Relaxed surfaces of Ir3Ge4 (C2/m)

Miller indices refer to the conventional cell with roughly a = 12.3 Å, b = 3.7 Å, c = 6.1 Å, beta = 114.1°. A slab's termination, or an adsorbate's site, needn't be the most stable one. Unless it was free, the lattice is the bulk crystal's, which may come from another functional.

A (001) slab with H2O added as an adsorbate (16 Ge, 2 H, 12 Ir and 1 O atoms), relaxed in r2SCAN with the first 14 atoms held:
31
Lattice="1.7948 6.0997 0 -7.1794 0 0 0 0 23.3521" pbc="T T F"
Ir -3.59 4.843 6.047
Ir 0 4.843 6.047
Ge -5.385 3.21 6.096
Ge -1.795 3.21 6.096
Ge -3.59 0.318 6.6
Ge 0 0.318 6.6
Ir -3.59 2.528 7.692
Ir 0 2.528 7.692
Ge -3.59 4.869 8.518
Ge 0 4.869 8.518
Ir -3.59 0.214 9.283
Ir 0 0.214 9.283
Ge -5.385 2.133 9.332
Ge -1.795 2.133 9.332
Ge -1.789 5.564 11.491
Ir -5.477 1.348 11.567
Ir -1.695 1.345 11.556
Ge -5.385 5.483 11.596
Ge -3.583 2.727 12.262
Ge 0 2.895 12.278
Ir -3.462 5.071 13.134
Ir -0.13 5.175 13.224
Ge -1.807 1.385 14.202
Ge -5.324 1.025 14.333
Ir 0.248 2.75 14.718
Ir -3.809 2.794 14.725
Ge -5.387 4.654 14.663
Ge -1.775 4.105 14.823
H -0.02 0.652 16.204
O -5.433 5.807 16.524
H 0.866 5.678 16.903

A (001) slab (16 Ge and 12 Ir atoms), relaxed in r2SCAN with the first 14 atoms held:
28
Lattice="1.7948 6.0997 0 -7.1794 0 0 0 0 23.3521" pbc="T T F"
Ir -3.59 4.843 6.047
Ir 0 4.843 6.047
Ge -5.385 3.21 6.096
Ge -1.795 3.21 6.096
Ge -3.59 0.318 6.6
Ge 0 0.318 6.6
Ir -3.59 2.528 7.692
Ir 0 2.528 7.692
Ge -3.59 4.869 8.518
Ge 0 4.869 8.518
Ir -3.59 0.214 9.283
Ir 0 0.214 9.283
Ge -5.385 2.133 9.332
Ge -1.795 2.133 9.332
Ge -1.789 5.524 11.457
Ir -1.731 1.343 11.561
Ir -5.441 1.356 11.575
Ge -5.383 5.511 11.611
Ge -3.584 2.745 12.277
Ge -0.001 2.859 12.282
Ir -3.425 5.085 13.13
Ir -0.168 5.16 13.2
Ge -1.81 1.356 14.217
Ge -5.378 0.98 14.468
Ge -5.393 4.652 14.564
Ir -3.834 2.783 14.728
Ir 0.231 2.759 14.718
Ge -1.795 4.083 14.823
